Relaxed structures from a DFT study of a free-standing (101) film of 5 cation layers cut from tetragonal (P42/nmc) ZrO2; indexed on a 3.6 × 3.6 × 5.2 Å cell, 2×1 cell, bare

They can include metastable forms, forms that only their symmetry keeps from distorting, and reference structures, such as a clean host or a free molecule. Many lattices were held, and may come from another functional. Learned potentials proposed many of the starting structures, and made any amorphous part.

A film (80 O and 40 Zr atoms), relaxed in r2SCAN+rVV10:
120
Lattice="14.379 0 0 3.5947 6.3247 0 0 0 27.5" pbc="T T F"
O 3.563 0.242 7.018
O 7.155 0.242 7.018
O 10.753 0.243 7.019
O 14.345 0.242 7.018
O 5.393 3.738 7.218
O 8.988 3.737 7.219
O 12.582 3.738 7.218
O 16.177 3.737 7.219
Zr 3.589 4.685 7.836
Zr 7.184 4.686 7.836
Zr 10.779 4.686 7.836
Zr 14.373 4.686 7.836
Zr 1.826 1.425 7.957
Zr 5.421 1.424 7.957
Zr 9.016 1.426 7.958
Zr 12.611 1.423 7.957
O 3.606 2.315 8.522
O 7.201 2.315 8.523
O 10.796 2.315 8.522
O 14.39 2.315 8.522
O 5.377 5.873 8.773
O 8.972 5.872 8.774
O 12.567 5.873 8.773
O 16.162 5.872 8.774
O 3.586 4.468 9.925
O 7.18 4.468 9.926
O 10.776 4.468 9.925
O 14.369 4.468 9.925
O 1.807 1.682 10.175
O 5.402 1.682 10.176
O 8.997 1.682 10.175
O 12.591 1.682 10.176
Zr 3.605 2.58 10.77
Zr 7.199 2.58 10.77
Zr 10.795 2.581 10.771
Zr 14.389 2.58 10.77
Zr 5.397 5.697 10.833
Zr 8.992 5.698 10.833
Zr 12.586 5.698 10.833
Zr 16.181 5.698 10.833
O 3.599 0.257 11.409
O 7.194 0.258 11.408
O 10.789 0.257 11.409
O 14.384 0.257 11.409
O 5.388 3.803 11.675
O 8.983 3.804 11.675
O 12.577 3.803 11.675
O 16.172 3.804 11.675
O 3.592 2.383 12.868
O 7.187 2.383 12.868
O 10.782 2.383 12.868
O 14.376 2.383 12.868
O 5.396 5.95 13.155
O 12.585 5.95 13.155
O 8.991 5.95 13.156
O 16.18 5.95 13.156
Zr 3.599 0.505 13.733
Zr 7.194 0.505 13.733
Zr 10.788 0.505 13.733
Zr 14.383 0.505 13.733
Zr 5.396 3.632 13.767
Zr 8.991 3.632 13.767
Zr 12.586 3.632 13.767
Zr 16.181 3.632 13.767
O 3.599 4.511 14.344
O 7.194 4.512 14.343
O 10.788 4.511 14.344
O 14.383 4.512 14.343
O 1.795 1.753 14.632
O 5.389 1.753 14.632
O 8.984 1.753 14.632
O 12.579 1.753 14.632
O 3.589 0.333 15.825
O 7.184 0.333 15.825
O 10.778 0.333 15.825
O 14.373 0.333 15.824
O 5.397 3.88 16.091
O 8.991 3.879 16.091
O 12.586 3.88 16.091
O 16.181 3.879 16.091
Zr 1.809 1.557 16.729
Zr 5.404 1.557 16.729
Zr 8.999 1.557 16.729
Zr 12.594 1.557 16.729
Zr 3.599 4.764 16.666
Zr 7.194 4.764 16.667
Zr 10.789 4.764 16.667
Zr 14.384 4.764 16.667
O 3.606 2.455 17.323
O 7.2 2.455 17.324
O 10.795 2.455 17.323
O 14.39 2.455 17.324
O 5.38 5.994 17.575
O 8.976 5.994 17.574
O 12.57 5.993 17.575
O 16.165 5.994 17.574
O 3.576 4.59 18.727
O 7.171 4.59 18.726
O 10.765 4.589 18.727
O 14.36 4.59 18.727
O 1.811 1.823 18.977
O 5.405 1.822 18.977
O 9 1.823 18.977
O 12.595 1.822 18.977
Zr 3.63 2.713 19.542
Zr 7.224 2.713 19.542
Zr 10.819 2.712 19.542
Zr 14.414 2.712 19.542
Zr 5.384 5.776 19.664
Zr 8.979 5.776 19.664
Zr 12.573 5.776 19.664
Zr 16.168 5.776 19.663
O 3.595 0.4 20.281
O 7.19 0.4 20.281
O 10.784 0.4 20.281
O 14.379 0.401 20.281
O 5.351 3.895 20.482
O 8.945 3.895 20.482
O 12.541 3.895 20.482
O 16.135 3.896 20.482
